Relaxed structures from a DFT study of these cases:
- Al on In's site with added H near the interface of amorphous Al2O3 on bixbyite In2O3(001)
- Al on In's site near the interface of amorphous Al2O3 on bixbyite In2O3(001)

They can include metastable forms and reference structures, such as a clean host or a free molecule. Learned potentials proposed many of the starting structures, and made any amorphous part.

A periodic cell (Al45HIn47O138, charge +1), relaxed in r2SCAN:
231
Lattice="10.1571 0 0 0 10.1571 0 0 0 26.5713" pbc="T T T"
O 9.597 3.216 0.001
O 6.482 4.014 0.148
O 1.959 4.528 0.266
O 3.879 9.475 0.361
In 2.677 7.767 0.934
In 7.875 2.689 1.121
In 0.079 4.964 1.065
In 0.207 9.834 1.06
In 2.699 2.791 1.221
In 5.338 5.432 1.245
In 7.591 7.751 1.15
In 5.287 0.572 1.26
O 9.312 1.237 2.115
O 1.195 6.434 2.138
O 4.192 4.041 2.231
O 6.306 9.095 2.181
O 3.998 6.796 2.341
O 1.709 9.17 2.422
O 8.742 4.129 2.498
O 6.777 6.329 2.549
O 9.058 8.66 2.492
O 3.657 1.345 2.561
O 6.502 1.736 2.648
O 1.375 3.624 2.688
In 7.821 0.122 3.332
In 2.648 5.244 3.305
In 0.487 7.759 3.637
In 9.976 2.672 3.683
In 5.496 7.742 3.676
In 4.911 2.7 3.753
In 2.637 0.167 3.985
In 7.782 5.199 4.072
O 9.118 6.79 4.788
O 3.996 8.747 4.765
O 8.746 1.255 4.891
O 1.333 1.696 4.855
O 6.442 3.657 4.861
O 3.655 4.16 4.917
O 1.73 6.353 4.884
O 6.758 9.193 4.927
O 1.237 9.101 5.237
O 4.096 1.377 5.291
O 9.2 4.006 5.297
O 6.326 6.455 5.284
In 2.668 2.722 6.223
In 0.157 5.581 6.223
In 2.673 7.771 6.206
In 7.815 7.807 6.155
In 5.211 10.024 6.174
In 0.133 0.479 6.251
In 7.789 2.634 6.258
In 5.226 4.887 6.257
O 6.487 1.158 7.246
O 1.247 4.036 7.221
O 4.092 6.44 7.218
O 9.06 9.204 7.204
O 8.699 6.397 7.541
O 3.732 9.221 7.535
O 1.702 1.27 7.58
O 6.816 4.061 7.559
O 1.325 6.831 7.645
O 4.041 3.641 7.677
O 9.037 1.602 7.795
O 6.62 8.807 8.005
In 2.666 5.218 8.445
Al 7.82 0.26 8.46
H 7 8.13 8.603
In 9.925 7.84 8.736
In 0.478 2.677 8.782
In 5.612 2.653 8.766
In 4.731 7.777 8.811
In 2.677 0.182 9.11
In 7.774 5.235 9.081
O 6.908 1.225 9.819
O 6.41 6.853 9.763
O 8.658 9.342 9.802
O 4.051 1.721 9.915
O 9.121 3.696 9.851
O 1.309 8.774 9.866
O 1.706 4.115 9.985
O 3.597 6.362 9.991
O 6.369 4.061 10.284
O 9.176 6.481 10.303
O 4.04 9.15 10.333
O 1.269 1.37 10.356
In 7.8 2.696 11.246
In 5.209 0.527 11.301
In 0.131 4.9 11.301
In 5.247 5.592 11.288
In 2.638 7.826 11.333
In 7.718 7.823 11.258
In 0.089 10.02 11.269
In 2.687 2.682 11.357
O 4.139 4.031 12.164
O 6.279 9.136 12.204
O 1.215 6.44 12.34
O 9.172 1.381 12.361
O 6.412 1.814 12.576
O 8.743 4.124 12.613
O 6.798 6.375 12.562
O 9.081 8.782 12.585
O 1.65 9.213 12.649
O 1.349 3.66 12.741
O 4.02 6.873 12.674
O 3.628 1.297 12.822
In 7.659 0.144 13.429
In 2.722 5.271 13.39
In 0.377 7.765 13.793
In 4.923 2.73 13.854
In 9.989 2.736 13.919
In 5.503 7.742 13.929
In 7.865 5.312 14.131
In 2.558 0.071 14.279
O 3.811 4.235 14.805
O 8.905 6.996 14.844
O 6.98 8.951 14.862
O 4.157 9.042 14.983
O 1.061 1.418 15.072
O 6.712 3.563 15.07
O 8.68 1.127 15.186
O 5.819 1.219 15.166
O 6.105 6.132 15.224
O 2.15 6.293 15.239
O 9.335 4.177 15.319
O 1.101 8.913 15.431
Al 7.253 1.998 15.783
Al 7.998 8.076 15.946
Al 4.784 0.134 16.076
Al 10.139 0.178 16.091
O 3.353 1.173 16.238
Al 6.035 4.736 16.251
Al 3.059 4.925 16.283
O 1.596 3.871 16.402
Al 1.922 2.095 16.721
Al 0.049 4.773 16.717
Al 1.679 7.299 16.665
O 9.133 9.067 16.918
O 4.636 4.093 17.113
O 0.11 6.508 17.18
O 7.058 7.592 17.345
O 7.469 4.869 17.383
O 0.638 1.079 17.526
O 7.3 2.059 17.546
O 2.855 6.118 17.636
O 5.584 9.894 17.569
O 1.465 8.504 18.014
O 9.768 3.935 18.313
Al 8.003 3.465 18.415
Al 7.591 6.313 18.397
Al 9.866 8.136 18.358
O 2.456 2.782 18.459
Al 4.178 3.202 18.558
Al 5.858 8.293 18.57
Al 6.514 0.81 18.711
O 4.144 8.001 18.971
Al 0.76 0.706 19.269
Al 2.597 8.715 19.347
O 5.015 1.811 19.375
Al 1.1 3.588 19.356
Al 3.387 6.232 19.39
O 6.207 6.589 19.393
O 8.902 6.949 19.443
O 6.822 9.402 19.593
O 9.744 9.534 19.605
O 6.935 3.911 19.719
O 4.29 4.567 19.656
O 2.461 0.267 19.762
O 7.721 1.447 20.029
O 0.307 2.191 20.169
O 1.888 4.856 20.287
O 2.11 7.315 20.288
Al 5.946 5.314 20.597
Al 8.239 9.835 20.656
Al 3.939 1.013 20.772
Al 6.496 2.566 20.913
O 4.298 6.272 21.212
Al 8.571 6.783 21.25
Al 3.687 4.243 21.421
O 3.106 2.475 21.517
Al 9.274 2.271 21.565
Al 1.666 6.168 21.633
O 5.546 1.223 21.733
O 7.31 5.681 21.741
O 5.452 3.946 21.79
O 7.904 8.372 21.798
O 3.745 9.5 21.778
O 9.175 0.539 22.017
O 10.057 6.12 22.002
O 7.766 2.951 22.104
Al 3.998 7.724 22.196
O 0.16 3.39 22.512
O 2.516 4.677 22.727
Al 1.839 2.858 22.825
O 2.404 7.355 22.858
O 1.496 0.975 22.957
Al 6.942 4.238 23.082
Al 2.941 0.001 23.206
Al 6.952 8.294 23.341
Al 0.005 0.08 23.4
Al 9.961 4.959 23.4
Al 5.74 1.189 23.477
O 5.227 7.737 23.496
O 0.117 8.577 23.963
O 6.906 10.02 23.987
O 4.118 0.925 24.13
O 6.176 2.728 24.175
O 8.44 4.672 24.173
O 6.128 5.388 24.182
O 7.956 7.38 24.445
Al 1.761 7.708 24.53
O 1.669 3.147 24.612
O 0.855 5.883 24.569
O 2.508 9.351 24.664
O 9.493 1.052 24.792
Al 4.84 6.37 24.89
Al 2.336 4.87 25.14
O 4.122 4.595 25.34
Al 7.502 5.799 25.258
Al 7.926 0.348 25.382
O 3.141 6.82 25.449
Al 9.457 7.774 25.399
Al 0.473 2.249 25.573
Al 5.279 3.272 25.581
Al 3.241 0.472 25.751
O 6.031 6.745 26.302
O 0.879 8.083 26.341
O 8.611 9.144 26.325
O 4.231 2.007 26.445
O 1.598 1.171 26.538
O 6.952 1.157 26.545
O 8.793 6.339 26.556

A periodic cell (Al45HIn47O138, charge +1), relaxed in r2SCAN:
231
Lattice="10.1571 0 0 0 10.1571 0 0 0 26.5713" pbc="T T T"
O 9.592 3.218 0.001
O 6.477 4.017 0.15
O 1.954 4.533 0.261
O 3.875 9.477 0.362
In 2.672 7.771 0.932
In 7.87 2.692 1.12
In 0.075 4.968 1.062
In 0.201 9.84 1.061
In 2.692 2.797 1.217
In 5.33 5.437 1.243
In 7.585 7.758 1.152
In 5.278 0.578 1.264
O 9.305 1.242 2.116
O 1.192 6.438 2.136
O 4.183 4.048 2.229
O 6.3 9.103 2.192
O 3.992 6.803 2.34
O 1.703 9.177 2.429
O 8.738 4.133 2.491
O 6.766 6.34 2.549
O 9.052 8.666 2.496
O 3.644 1.352 2.553
O 6.493 1.741 2.653
O 1.367 3.63 2.687
In 7.815 0.13 3.336
In 2.641 5.25 3.305
In 0.49 7.766 3.634
In 9.969 2.676 3.681
In 5.481 7.751 3.679
In 4.897 2.707 3.752
In 2.619 0.181 3.989
In 7.776 5.203 4.057
O 6.428 3.691 4.838
O 9.123 6.784 4.77
O 3.983 8.762 4.762
O 8.73 1.265 4.896
O 1.311 1.7 4.861
O 3.642 4.165 4.918
O 1.734 6.369 4.885
O 6.761 9.193 4.948
O 4.059 1.378 5.269
O 9.194 4.016 5.291
O 6.322 6.476 5.288
O 1.201 9.105 5.26
In 7.834 7.783 6.126
In 2.658 2.723 6.228
In 0.165 5.582 6.217
In 2.672 7.79 6.22
In 5.21 10.055 6.164
In 0.101 0.484 6.257
In 7.771 2.671 6.252
In 5.216 4.896 6.251
O 6.387 1.333 7.172
O 1.238 4.038 7.223
O 4.098 6.451 7.215
O 8.947 9.217 7.24
O 6.816 4.128 7.55
O 8.707 6.414 7.529
O 3.731 9.212 7.54
O 1.689 1.261 7.581
O 1.318 6.837 7.643
O 4.024 3.66 7.676
O 9.036 1.6 7.795
O 6.407 9.172 8.201
In 2.662 5.226 8.447
Al 7.915 0.244 8.519
H 5.816 9.857 8.554
In 9.918 7.833 8.75
In 0.484 2.678 8.789
In 5.615 2.687 8.754
In 4.792 7.728 8.82
In 2.681 0.166 9.106
In 7.772 5.253 9.084
O 6.934 1.235 9.797
O 9.126 3.702 9.845
O 6.403 6.804 9.799
O 8.725 9.362 9.84
O 4.067 1.712 9.907
O 1.324 8.763 9.865
O 1.71 4.113 9.986
O 3.6 6.351 9.992
O 6.377 4.043 10.289
O 9.181 6.482 10.301
O 4.065 9.143 10.323
O 1.286 1.366 10.357
In 7.809 2.692 11.241
In 7.709 7.837 11.227
In 5.199 0.532 11.324
In 0.135 4.9 11.301
In 5.264 5.583 11.299
In 2.657 7.819 11.325
In 0.12 10.017 11.293
In 2.697 2.683 11.351
O 4.148 4.025 12.168
O 6.288 9.142 12.2
O 1.223 6.438 12.337
O 9.186 1.381 12.365
O 6.423 1.811 12.578
O 8.749 4.123 12.612
O 6.813 6.386 12.571
O 9.086 8.773 12.585
O 1.359 3.658 12.74
O 4.029 6.869 12.676
O 1.669 9.204 12.653
O 3.633 1.297 12.825
In 7.675 0.138 13.426
In 2.728 5.271 13.389
In 0.381 7.758 13.793
In 4.932 2.732 13.857
In 9.997 2.738 13.919
In 5.516 7.74 13.927
In 7.873 5.316 14.131
In 2.564 0.068 14.286
O 3.818 4.238 14.806
O 8.913 6.994 14.855
O 6.987 8.954 14.863
O 4.166 9.042 14.983
O 1.067 1.418 15.074
O 6.72 3.564 15.07
O 8.686 1.126 15.188
O 5.822 1.224 15.17
O 6.111 6.134 15.228
O 2.151 6.293 15.24
O 9.342 4.179 15.32
O 1.104 8.912 15.431
Al 7.259 1.998 15.783
Al 8.002 8.078 15.948
Al 4.789 0.134 16.077
Al 10.142 0.179 16.093
O 3.356 1.17 16.242
Al 6.041 4.736 16.251
Al 3.064 4.928 16.283
O 1.602 3.873 16.406
Al 1.926 2.095 16.723
Al 0.055 4.774 16.719
Al 1.683 7.302 16.665
O 9.137 9.067 16.921
O 4.641 4.093 17.114
O 0.117 6.508 17.188
O 7.061 7.595 17.347
O 7.473 4.87 17.384
O 0.64 1.081 17.528
O 7.306 2.061 17.547
O 2.866 6.124 17.636
O 5.589 9.897 17.57
O 1.468 8.508 18.014
O 9.772 3.936 18.316
Al 8.007 3.468 18.416
Al 7.59 6.314 18.398
Al 9.87 8.134 18.358
O 2.458 2.783 18.463
Al 4.18 3.205 18.559
Al 5.862 8.299 18.57
Al 6.518 0.814 18.712
O 4.148 8.01 18.974
Al 0.761 0.706 19.27
Al 2.598 8.718 19.348
O 5.018 1.815 19.378
Al 1.102 3.586 19.36
Al 3.404 6.244 19.387
O 6.204 6.59 19.392
O 8.901 6.95 19.445
O 6.825 9.405 19.595
O 9.746 9.534 19.608
O 6.936 3.913 19.72
O 4.29 4.571 19.656
O 2.461 0.269 19.764
O 7.723 1.45 20.032
O 0.306 2.19 20.171
O 1.889 4.847 20.302
O 2.113 7.312 20.282
Al 5.946 5.315 20.599
Al 8.241 9.836 20.657
Al 3.938 1.016 20.773
Al 6.494 2.568 20.914
O 4.299 6.277 21.212
Al 8.569 6.785 21.251
Al 3.68 4.245 21.42
O 3.104 2.475 21.52
Al 9.271 2.273 21.565
Al 1.665 6.17 21.631
O 5.545 1.225 21.734
O 7.309 5.683 21.742
O 5.448 3.948 21.79
O 7.903 8.374 21.8
O 3.744 9.502 21.779
O 9.172 0.541 22.019
O 10.056 6.123 22.002
O 7.764 2.953 22.106
Al 3.997 7.727 22.197
O 0.157 3.393 22.513
O 2.519 4.678 22.737
Al 1.837 2.859 22.826
O 2.401 7.357 22.855
O 1.492 0.977 22.959
Al 6.938 4.241 23.084
Al 2.938 0.003 23.206
Al 6.949 8.297 23.341
Al 0.002 0.082 23.402
Al 9.958 4.962 23.4
Al 5.736 1.192 23.478
O 5.224 7.74 23.498
O 0.114 8.579 23.965
O 6.902 10.023 23.988
O 4.115 0.927 24.13
O 6.173 2.731 24.177
O 8.437 4.676 24.174
O 6.125 5.391 24.184
O 7.953 7.384 24.446
Al 1.757 7.71 24.528
O 1.665 3.147 24.613
O 0.851 5.887 24.569
O 2.504 9.353 24.663
O 9.488 1.053 24.794
Al 4.836 6.375 24.89
Al 2.334 4.871 25.134
O 4.119 4.6 25.344
Al 7.499 5.803 25.259
Al 7.92 0.351 25.384
O 3.137 6.824 25.447
Al 9.453 7.777 25.402
Al 0.468 2.25 25.573
Al 5.275 3.275 25.583
Al 3.237 0.475 25.751
O 6.027 6.75 26.303
O 0.874 8.09 26.344
O 8.605 9.147 26.327
O 4.226 2.01 26.444
O 1.592 1.172 26.538
O 6.946 1.158 26.548
O 8.788 6.344 26.558

A periodic cell (Al45HIn47O138, charge +1), relaxed in r2SCAN:
231
Lattice="10.1571 0 0 0 10.1571 0 0 0 26.5713" pbc="T T T"
O 9.595 3.213 0.009
O 6.482 4.017 0.15
O 1.956 4.53 0.259
O 3.879 9.481 0.356
In 2.679 7.772 0.93
In 7.873 2.7 1.135
In 0.077 4.971 1.057
In 7.589 7.762 1.131
In 0.211 9.839 1.065
In 5.293 0.58 1.249
In 2.7 2.797 1.216
In 5.339 5.438 1.246
O 9.314 1.244 2.142
O 1.19 6.434 2.135
O 4.19 4.043 2.228
O 6.307 9.104 2.151
O 3.998 6.802 2.335
O 1.714 9.166 2.42
O 8.746 4.148 2.506
O 6.782 6.348 2.535
O 9.063 8.664 2.476
O 3.663 1.345 2.552
O 6.508 1.74 2.656
O 1.38 3.628 2.686
In 7.824 0.121 3.332
In 2.649 5.252 3.301
In 0.47 7.748 3.632
In 9.983 2.693 3.686
In 5.506 7.765 3.666
In 4.897 2.69 3.751
In 2.676 0.145 3.978
In 7.789 5.254 4.07
O 1.348 1.684 4.833
O 6.42 3.705 4.812
O 9.092 6.841 4.83
O 4.004 8.736 4.773
O 8.762 1.271 4.936
O 3.645 4.152 4.91
O 1.718 6.345 4.884
O 6.772 9.21 4.877
O 1.243 9.077 5.209
O 4.104 1.354 5.307
O 9.186 4.021 5.303
O 6.311 6.468 5.27
In 0.167 0.431 6.178
In 2.67 2.719 6.21
In 7.708 2.668 6.172
In 5.209 4.91 6.242
In 0.138 5.607 6.231
In 2.675 7.766 6.21
In 7.725 7.843 6.238
In 5.236 9.986 6.236
O 6.463 1.269 7.215
O 1.26 4.057 7.219
O 4.104 6.458 7.21
O 9.02 9.329 7.234
O 6.814 4.088 7.544
O 8.696 6.426 7.549
O 3.637 9.225 7.537
O 1.607 1.271 7.569
O 1.302 6.851 7.646
O 4.02 3.656 7.668
O 6.47 8.881 7.778
O 8.889 1.698 8.017
Al 7.66 0.091 8.448
In 2.681 5.276 8.44
H 8.486 2.353 8.62
In 9.885 7.846 8.744
In 0.611 2.734 8.817
In 5.576 2.656 8.751
In 4.862 7.829 8.77
In 2.651 0.16 9.101
In 7.747 5.263 9.078
O 6.838 1.17 9.808
O 9.104 3.648 9.801
O 6.387 6.799 9.814
O 8.585 9.288 9.805
O 4.01 1.727 9.899
O 1.266 8.784 9.871
O 1.727 4.161 10.006
O 3.616 6.408 9.961
O 6.366 4.028 10.274
O 9.17 6.451 10.306
O 4.042 9.154 10.314
O 1.272 1.374 10.365
In 7.683 7.816 11.237
In 5.19 0.52 11.291
In 7.771 2.691 11.261
In 0.12 4.904 11.307
In 5.235 5.595 11.275
In 2.646 7.827 11.307
In 0.065 10.016 11.261
In 2.694 2.678 11.377
O 4.141 4.034 12.164
O 6.255 9.129 12.213
O 9.154 1.377 12.347
O 1.213 6.443 12.334
O 6.396 1.803 12.578
O 8.734 4.116 12.599
O 6.79 6.368 12.573
O 9.063 8.776 12.572
O 1.644 9.214 12.634
O 1.339 3.659 12.737
O 4.01 6.873 12.669
O 3.623 1.296 12.827
In 7.642 0.13 13.425
In 2.719 5.279 13.387
In 0.367 7.77 13.776
In 4.918 2.728 13.861
In 9.982 2.728 13.914
In 5.497 7.736 13.926
In 7.859 5.315 14.127
In 2.552 0.06 14.273
O 3.799 4.229 14.8
O 8.904 6.996 14.84
O 6.972 8.947 14.867
O 4.151 9.037 14.984
O 1.058 1.415 15.065
O 6.71 3.561 15.067
O 8.677 1.127 15.174
O 5.815 1.217 15.166
O 6.098 6.132 15.231
O 2.151 6.289 15.239
O 9.332 4.179 15.308
O 1.093 8.909 15.421
Al 7.25 1.995 15.778
Al 7.997 8.074 15.944
Al 4.779 0.13 16.074
Al 10.137 0.176 16.085
O 3.349 1.171 16.235
Al 6.036 4.734 16.252
Al 3.055 4.923 16.279
O 1.591 3.869 16.399
Al 1.919 2.094 16.716
Al 0.045 4.772 16.71
Al 1.675 7.296 16.66
O 9.13 9.067 16.914
O 4.633 4.09 17.108
O 0.105 6.506 17.177
O 7.061 7.591 17.345
O 7.47 4.867 17.381
O 0.635 1.078 17.52
O 7.3 2.057 17.542
O 2.852 6.115 17.635
O 5.581 9.893 17.567
O 1.463 8.503 18.006
O 9.767 3.934 18.308
Al 8.003 3.462 18.413
Al 7.592 6.311 18.395
Al 9.864 8.136 18.353
O 2.453 2.782 18.455
Al 4.175 3.202 18.555
Al 5.858 8.293 18.567
Al 6.512 0.809 18.707
O 4.144 8.001 18.966
Al 0.759 0.706 19.264
Al 2.596 8.715 19.34
O 5.013 1.811 19.371
Al 1.099 3.588 19.352
Al 3.389 6.234 19.385
O 6.206 6.588 19.39
O 8.902 6.949 19.441
O 6.821 9.402 19.59
O 9.743 9.535 19.601
O 6.934 3.911 19.716
O 4.29 4.567 19.652
O 2.46 0.267 19.756
O 7.719 1.448 20.024
O 0.305 2.192 20.164
O 1.887 4.854 20.288
O 2.109 7.315 20.281
Al 5.945 5.314 20.594
Al 8.238 9.836 20.651
Al 3.937 1.014 20.768
Al 6.495 2.567 20.91
O 4.297 6.273 21.208
Al 8.57 6.785 21.248
Al 3.684 4.244 21.417
O 3.105 2.475 21.513
Al 9.274 2.273 21.561
Al 1.665 6.17 21.629
O 5.545 1.224 21.73
O 7.311 5.681 21.737
O 5.45 3.946 21.787
O 7.903 8.374 21.795
O 3.745 9.502 21.773
O 9.174 0.541 22.012
O 10.056 6.123 21.998
O 7.766 2.951 22.101
Al 3.998 7.726 22.192
O 0.16 3.393 22.507
O 2.518 4.677 22.726
Al 1.839 2.859 22.821
O 2.404 7.357 22.853
O 1.496 0.977 22.951
Al 6.942 4.24 23.079
Al 2.941 0.003 23.201
Al 6.951 8.3 23.338
Al 0.006 0.084 23.395
Al 9.962 4.961 23.396
Al 5.738 1.193 23.474
O 5.228 7.74 23.491
O 0.119 8.581 23.957
O 6.906 10.027 23.986
O 4.117 0.929 24.125
O 6.178 2.731 24.172
O 8.441 4.675 24.17
O 6.129 5.39 24.177
O 7.956 7.387 24.441
Al 1.762 7.71 24.527
O 1.666 3.148 24.609
O 0.856 5.885 24.564
O 2.508 9.354 24.659
O 9.495 1.06 24.784
Al 4.84 6.372 24.886
Al 2.337 4.871 25.133
O 4.122 4.597 25.335
Al 7.503 5.805 25.252
Al 7.929 0.36 25.378
O 3.142 6.822 25.443
Al 9.459 7.781 25.394
Al 0.471 2.253 25.573
Al 5.282 3.277 25.58
Al 3.24 0.475 25.747
O 6.031 6.746 26.295
O 0.881 8.086 26.335
O 8.617 9.155 26.316
O 4.231 2.011 26.44
O 1.595 1.174 26.538
O 6.96 1.17 26.545
O 8.795 6.345 26.547

A periodic cell (Al45HIn47O138, charge +3), relaxed in r2SCAN:
231
Lattice="10.1571 0 0 0 10.1571 0 0 0 26.5713" pbc="T T T"
O 1.584 1.08 0.011
O 9.602 3.16 0.005
O 6.556 3.993 0.16
O 1.963 4.558 0.218
O 3.857 9.426 0.38
In 2.65 7.692 0.864
In 0.066 4.962 0.957
In 0.178 9.777 1.023
In 7.893 2.662 1.128
In 5.275 5.401 1.125
In 7.565 7.714 1.114
In 2.692 2.796 1.152
In 5.281 0.532 1.263
O 9.324 1.192 2.13
O 1.151 6.379 2.124
O 4.179 4.023 2.192
O 6.306 9.078 2.169
O 3.967 6.777 2.311
O 1.667 9.078 2.378
O 8.779 4.117 2.483
O 6.73 6.29 2.498
O 9.033 8.615 2.467
O 6.524 1.716 2.648
O 3.696 1.314 2.667
O 1.418 3.554 2.676
In 2.629 5.222 3.245
In 7.836 0.092 3.326
In 9.996 2.644 3.639
In 0.435 7.7 3.601
In 5.477 7.734 3.613
In 4.958 2.743 3.664
In 2.553 0.062 3.865
In 7.784 5.209 4.002
O 1.421 1.637 4.832
O 9.084 6.79 4.816
O 4.003 8.831 4.752
O 8.777 1.244 4.911
O 6.449 3.662 4.864
O 3.652 4.13 4.88
O 1.746 6.341 4.859
O 6.806 9.18 4.904
O 9.23 4.001 5.249
O 6.298 6.465 5.224
O 1.194 9.064 5.221
O 4.418 1.543 5.558
H 5.036 2.032 6.126
In 0.158 0.464 6.242
In 7.839 2.703 6.246
In 2.587 2.789 6.182
In 5.205 4.936 6.193
In 0.165 5.576 6.166
In 2.685 7.772 6.171
In 7.747 7.758 6.219
In 5.289 9.845 6.259
O 1.216 4.058 7.228
O 4.125 6.472 7.2
O 9.076 9.19 7.336
O 6.449 1.296 7.352
O 6.79 4.129 7.543
O 8.74 6.35 7.536
O 3.666 9.202 7.543
O 1.704 1.304 7.571
O 3.995 3.675 7.628
O 1.364 6.817 7.609
O 9.035 1.607 7.732
O 6.532 8.859 7.757
Al 7.785 0.182 8.184
In 2.682 5.263 8.433
In 5.538 2.776 8.728
In 9.987 7.734 8.682
In 0.469 2.69 8.775
In 4.882 7.817 8.78
In 2.676 0.185 9.081
In 7.765 5.254 9.083
O 6.407 6.794 9.847
O 4.173 1.698 9.92
O 9.125 3.717 9.871
O 1.161 8.834 9.87
O 7.293 0.751 9.951
O 1.716 4.144 9.971
O 3.622 6.407 9.959
O 8.345 9.806 9.96
O 1.331 1.402 10.349
O 6.393 3.965 10.28
O 9.166 6.561 10.294
O 3.997 9.151 10.316
In 2.711 2.73 11.346
In 7.857 2.75 11.334
In 0.154 4.931 11.309
In 5.234 5.604 11.3
In 2.627 7.819 11.308
In 7.667 7.776 11.34
In 5.075 0.455 11.449
In 0.166 10.105 11.372
O 4.157 4.045 12.164
O 6.247 9.106 12.245
O 1.214 6.472 12.331
O 9.202 1.43 12.409
O 6.404 1.798 12.505
O 9.087 8.803 12.534
O 8.779 4.181 12.644
O 6.783 6.329 12.611
O 1.694 9.236 12.642
O 1.372 3.696 12.738
O 4.012 6.886 12.674
O 3.605 1.334 12.839
In 7.653 0.155 13.441
In 2.719 5.306 13.422
In 0.394 7.788 13.814
In 4.944 2.775 13.854
In 10.03 2.798 13.974
In 5.468 7.728 13.993
In 7.88 5.333 14.2
In 2.529 0.114 14.326
O 3.841 4.278 14.812
O 6.981 8.95 14.85
O 8.921 7.028 14.854
O 4.151 9.092 14.985
O 5.839 1.246 15.104
O 1.071 1.496 15.114
O 6.723 3.58 15.06
O 8.682 1.143 15.179
O 2.147 6.342 15.242
O 6.096 6.134 15.267
O 9.356 4.21 15.374
O 1.06 9.013 15.382
Al 7.264 2.016 15.786
Al 8.01 8.112 15.948
Al 4.786 0.203 16.052
Al 10.13 0.224 16.113
O 3.359 1.23 16.256
Al 6.04 4.723 16.281
Al 3.111 4.947 16.31
O 1.631 3.927 16.441
Al 1.741 7.282 16.725
Al 1.922 2.144 16.782
Al 0.07 4.786 16.792
O 9.127 9.095 16.923
O 4.643 4.077 17.146
O 0.168 6.521 17.234
O 7.05 7.617 17.328
O 7.494 4.872 17.38
O 7.319 2.104 17.536
O 5.662 9.983 17.494
O 0.623 1.12 17.554
O 3.031 6.21 17.609
O 1.452 8.563 17.961
Al 9.847 8.148 18.344
O 9.798 3.969 18.395
Al 7.484 6.312 18.39
O 2.429 2.83 18.522
Al 8.028 3.479 18.455
Al 5.88 8.421 18.468
Al 4.158 3.229 18.618
Al 6.524 0.869 18.703
O 4.189 8.213 18.913
O 5.963 6.507 19.228
Al 0.735 0.727 19.301
Al 3.799 6.417 19.316
Al 2.588 8.768 19.281
O 4.999 1.815 19.375
O 8.788 6.976 19.42
Al 1.109 3.596 19.502
O 6.835 9.43 19.554
O 9.743 9.526 19.62
O 6.9 3.934 19.706
O 4.212 4.588 19.72
O 2.433 0.286 19.771
O 7.706 1.476 20.002
O 2.193 7.264 20.101
O 0.284 2.188 20.229
Al 5.907 5.296 20.609
O 1.833 4.728 20.656
Al 8.222 9.878 20.651
Al 3.94 1.01 20.78
Al 6.509 2.575 20.921
O 4.389 6.367 21.19
Al 8.506 6.835 21.233
Al 1.552 6.332 21.438
O 3.098 2.431 21.543
Al 3.634 4.221 21.517
O 5.563 1.218 21.733
Al 9.337 2.299 21.67
O 7.262 5.73 21.696
O 5.451 3.937 21.792
O 7.857 8.417 21.785
O 3.738 9.496 21.779
O 10.003 6.179 21.948
O 9.151 0.555 22.035
O 7.801 2.995 22.085
Al 4.006 7.737 22.211
O 0.241 3.399 22.613
O 2.365 7.301 22.744
O 1.476 0.94 22.974
Al 1.923 2.804 22.953
Al 6.913 4.232 23.077
O 2.841 4.457 23.115
Al 2.93 10.146 23.203
Al 6.926 8.314 23.336
Al 10.146 0.046 23.397
Al 9.951 4.992 23.364
Al 5.713 1.183 23.481
O 5.209 7.757 23.525
O 0.116 8.536 23.928
O 6.879 10.022 23.994
O 4.094 0.913 24.144
O 8.423 4.694 24.126
O 6.169 2.719 24.177
O 6.096 5.38 24.164
O 7.944 7.38 24.409
O 0.879 5.846 24.507
Al 1.745 7.632 24.457
O 2.521 9.276 24.632
O 1.726 2.999 24.734
O 9.481 0.998 24.802
Al 4.857 6.397 24.883
Al 2.432 4.782 25.036
Al 7.492 5.799 25.221
Al 7.902 0.329 25.383
O 3.145 6.776 25.354
Al 9.444 7.757 25.367
Al 0.463 2.163 25.601
Al 5.337 3.222 25.638
O 4.224 4.607 25.615
Al 3.223 0.405 25.752
O 6.053 6.771 26.276
O 0.864 8.033 26.309
O 8.595 9.116 26.311
O 6.937 1.143 26.55
O 4.238 1.949 26.48
O 8.789 6.32 26.509
